Relaxed surfaces of Ac2Pb2O7 (Fd-3m)

Miller indices refer to the conventional cell with roughly a = 11.2 Å. A slab's termination, or an adsorbate's site, needn't be the most stable one. Unless it was free, the lattice is the bulk crystal's, which may come from another functional.

A (110) slab (12 Ac, 42 O and 12 Pb atoms), relaxed in r2SCAN+rVV10:
66
Lattice="7.9069 0 0 0 11.182 0 0 0 27.6603" pbc="T T F"
Pb 5.93 8.353 7.946
Ac 1.977 9.306 7.974
O 1.257 0.598 8.133
O 2.697 0.598 8.133
O 4.322 9.614 8.505
O 7.539 9.614 8.505
O 1.977 7.251 9.447
O 5.93 4.38 9.923
O 5.93 7.367 9.887
Pb 3.972 0.011 9.968
Pb 7.888 0.011 9.968
O 5.93 0.883 9.962
O 1.977 4.071 10.004
Ac 0.029 5.595 10.023
Ac 3.924 5.595 10.023
O 1.977 10.171 10.213
O 0.334 1.46 11.516
O 3.62 1.46 11.516
O 4.289 9.807 11.622
O 7.571 9.807 11.622
Ac 5.93 2.808 11.755
Pb 1.977 2.888 11.807
Ac 1.977 8.361 11.837
Pb 5.93 8.405 11.848
O 0.262 4.214 12.186
O 3.691 4.214 12.186
O 4.248 6.996 12.152
O 7.612 6.996 12.152
Ac 0.007 0.035 13.83
Ac 3.947 0.035 13.83
O 5.93 1.433 13.83
O 1.977 1.953 13.83
O 5.93 4.708 13.83
Pb 3.975 5.597 13.83
Pb 7.885 5.597 13.83
O 1.977 6.468 13.83
O 5.93 9.281 13.83
O 1.977 9.747 13.83
O 0.262 4.214 15.474
O 3.691 4.214 15.474
O 4.248 6.996 15.509
O 7.612 6.996 15.509
Ac 1.977 8.361 15.824
Pb 5.93 8.405 15.813
Ac 5.93 2.808 15.906
Pb 1.977 2.888 15.854
O 4.289 9.807 16.039
O 7.571 9.807 16.039
O 0.334 1.46 16.144
O 3.62 1.46 16.144
O 1.977 10.171 17.448
Ac 0.029 5.595 17.638
Ac 3.924 5.595 17.638
Pb 3.972 0.011 17.692
Pb 7.888 0.011 17.692
O 5.93 0.883 17.698
O 1.977 4.071 17.657
O 5.93 4.38 17.737
O 5.93 7.367 17.773
O 1.977 7.251 18.214
O 4.322 9.614 19.155
O 7.539 9.614 19.155
O 1.257 0.598 19.527
O 2.697 0.598 19.527
Pb 5.93 8.353 19.715
Ac 1.977 9.306 19.686

A (211) slab (20 Ac, 70 O and 20 Pb atoms), relaxed in r2SCAN+rVV10 with the first 44 atoms held:
110
Lattice="7.9069 0 0 0 19.3679 0 0 0 27.2126" pbc="T T F"
Ac 1.977 0 11.508
Pb 5.93 0 11.508
O 1.977 2.421 11.508
Pb 1.977 9.684 11.508
Ac 5.93 9.684 11.508
O 1.977 16.947 11.508
O 5.93 2.161 11.876
O 5.93 7.003 11.876
O 0.319 8.617 12.465
O 3.635 8.617 12.465
O 0.319 13.459 12.465
O 3.635 13.459 12.465
Pb 0 6.456 12.649
Pb 3.953 6.456 12.649
Ac 0 16.14 12.649
Ac 3.953 16.14 12.649
O 4.272 4.295 12.833
O 7.588 4.295 12.833
O 4.272 18.821 12.833
O 7.588 18.821 12.833
O 1.977 5.909 13.422
O 1.977 10.751 13.422
Ac 1.977 3.228 13.79
Pb 5.93 3.228 13.79
O 5.93 10.491 13.79
Pb 1.977 12.912 13.79
Ac 5.93 12.912 13.79
O 5.93 15.333 13.79
O 1.977 0.547 14.158
O 1.977 15.073 14.158
O 4.272 2.161 14.748
O 7.588 2.161 14.748
O 4.272 7.003 14.748
O 7.588 7.003 14.748
Pb 0 0 14.932
Pb 3.953 0 14.932
Ac 0 9.684 14.932
Ac 3.953 9.684 14.932
O 0.319 12.365 15.116
O 3.635 12.365 15.116
O 0.319 17.207 15.116
O 3.635 17.207 15.116
O 5.93 4.295 15.705
O 5.93 18.821 15.705
O 0.226 7.273 8.042
O 3.728 7.273 8.042
Pb 0.026 19.226 8.098
Pb 3.927 19.226 8.098
Ac 0.112 9.792 8.279
Ac 3.841 9.792 8.279
O 4.209 12.106 8.395
O 7.651 12.106 8.395
O 4.277 17.078 8.351
O 7.583 17.078 8.351
O 1.977 18.648 8.912
O 1.977 4.273 9.032
Pb 1.977 6.441 9.082
O 5.93 9.109 9.067
Ac 5.93 6.503 9.194
Ac 1.977 16.019 9.195
O 5.93 4.157 9.288
Pb 5.93 16.199 9.337
O 1.977 8.766 9.553
O 1.977 13.628 9.911
O 4.278 0.586 10.151
O 7.583 0.586 10.151
O 4.316 15.059 10.174
O 7.544 15.059 10.174
Pb 3.967 12.891 10.34
Pb 7.894 12.891 10.34
Ac 3.962 3.356 10.37
Ac 7.898 3.356 10.37
O 0.32 5.993 10.557
O 3.634 5.993 10.557
O 0.288 10.685 10.621
O 3.666 10.685 10.621
O 5.93 12.356 11.211
O 5.93 17.228 11.204
O 1.977 4.022 16.112
Pb 5.93 6.449 16.114
Pb 1.977 16.172 16.107
O 1.977 9.079 16.21
Ac 1.977 6.542 16.278
O 5.93 8.676 16.337
Ac 5.93 16.121 16.254
O 5.93 13.519 16.599
O 0.321 15.035 16.909
O 3.633 15.035 16.909
O 0.182 0.58 17.034
O 3.772 0.58 17.034
Pb 0.074 12.957 17.122
Pb 3.879 12.957 17.122
Ac 4.002 3.321 17.216
Ac 7.858 3.321 17.216
O 4.225 5.791 17.262
O 7.635 5.791 17.262
O 4.336 10.93 17.57
O 7.524 10.93 17.57
O 1.977 17.528 17.948
O 1.977 12.447 17.982
Pb 1.977 0.161 18.085
Ac 5.93 0.018 18.188
O 5.93 2.319 18.335
Pb 5.93 9.51 18.298
O 5.93 17.234 18.378
O 1.977 2.113 18.642
Ac 1.977 9.827 18.559
O 1.977 7.432 18.652
O 4.145 8.775 19.093
O 7.715 8.775 19.093

A (110) slab (20 Ac, 70 O and 20 Pb atoms), relaxed in r2SCAN+rVV10 with the first 34 atoms held:
110
Lattice="7.9069 0 0 0 11.182 0 0 0 35.5672" pbc="T T F"
O 0.319 4.193 15.488
O 3.635 4.193 15.488
O 4.272 6.989 15.488
O 7.588 6.989 15.488
Pb 1.977 2.796 15.807
Ac 5.93 2.796 15.807
Ac 1.977 8.387 15.807
Pb 5.93 8.387 15.807
O 0.319 1.398 16.126
O 3.635 1.398 16.126
O 4.272 9.784 16.126
O 7.588 9.784 16.126
Pb 0 0 17.784
Pb 3.953 0 17.784
O 5.93 0.947 17.784
O 1.977 3.742 17.784
O 5.93 4.193 17.784
Ac 0 5.591 17.784
Ac 3.953 5.591 17.784
O 1.977 6.989 17.784
O 5.93 7.44 17.784
O 1.977 10.235 17.784
O 0.319 1.398 19.442
O 3.635 1.398 19.442
O 4.272 9.784 19.442
O 7.588 9.784 19.442
Pb 1.977 2.796 19.76
Ac 5.93 2.796 19.76
Ac 1.977 8.387 19.76
Pb 5.93 8.387 19.76
O 0.319 4.193 20.079
O 3.635 4.193 20.079
O 4.272 6.989 20.079
O 7.588 6.989 20.079
Pb 5.93 8.332 7.946
Ac 1.977 9.29 7.966
O 1.256 0.579 8.126
O 2.697 0.579 8.126
O 4.321 9.594 8.502
O 7.54 9.594 8.502
O 1.977 7.236 9.447
O 5.93 0.863 9.949
O 5.93 4.373 9.91
O 5.93 7.353 9.889
O 1.977 4.061 10.004
Ac 0.028 5.591 10.033
Ac 3.926 5.591 10.033
Pb 3.973 11.173 9.962
Pb 7.888 11.173 9.962
O 1.977 10.155 10.207
O 0.327 1.448 11.502
O 3.627 1.448 11.502
O 4.289 9.786 11.619
O 7.571 9.786 11.619
Ac 5.93 2.792 11.725
Pb 1.977 2.873 11.796
Ac 1.977 8.345 11.831
Pb 5.93 8.388 11.86
O 0.266 4.206 12.201
O 3.687 4.206 12.201
O 4.259 6.979 12.164
O 7.601 6.979 12.164
Ac 0.003 0.014 13.827
Ac 3.951 0.014 13.827
O 5.93 1.416 13.793
O 1.977 1.894 13.788
O 1.977 6.501 13.836
O 5.93 9.311 13.848
O 1.977 9.759 13.798
O 5.93 4.67 13.867
Pb 3.965 5.585 13.859
Pb 7.895 5.585 13.859
Ac 0.003 0.014 21.74
Ac 3.951 0.014 21.74
O 5.93 4.67 21.7
Pb 3.965 5.585 21.708
Pb 7.895 5.585 21.708
O 1.977 6.501 21.731
O 5.93 9.311 21.719
O 5.93 1.416 21.774
O 1.977 1.894 21.78
O 1.977 9.759 21.769
O 0.266 4.206 23.366
O 3.687 4.206 23.366
O 4.259 6.979 23.403
O 7.601 6.979 23.403
Ac 1.977 8.345 23.736
Pb 5.93 8.388 23.707
Ac 5.93 2.792 23.842
Pb 1.977 2.873 23.771
O 4.289 9.786 23.949
O 7.571 9.786 23.949
O 0.327 1.448 24.066
O 3.627 1.448 24.066
O 1.977 10.155 25.36
Ac 0.028 5.591 25.534
Ac 3.926 5.591 25.534
O 5.93 0.863 25.618
O 1.977 4.061 25.563
Pb 3.973 11.173 25.605
Pb 7.888 11.173 25.605
O 5.93 4.373 25.657
O 5.93 7.353 25.678
O 1.977 7.236 26.12
O 4.321 9.594 27.066
O 7.54 9.594 27.066
O 1.256 0.579 27.441
O 2.697 0.579 27.441
Pb 5.93 8.332 27.621
Ac 1.977 9.29 27.601
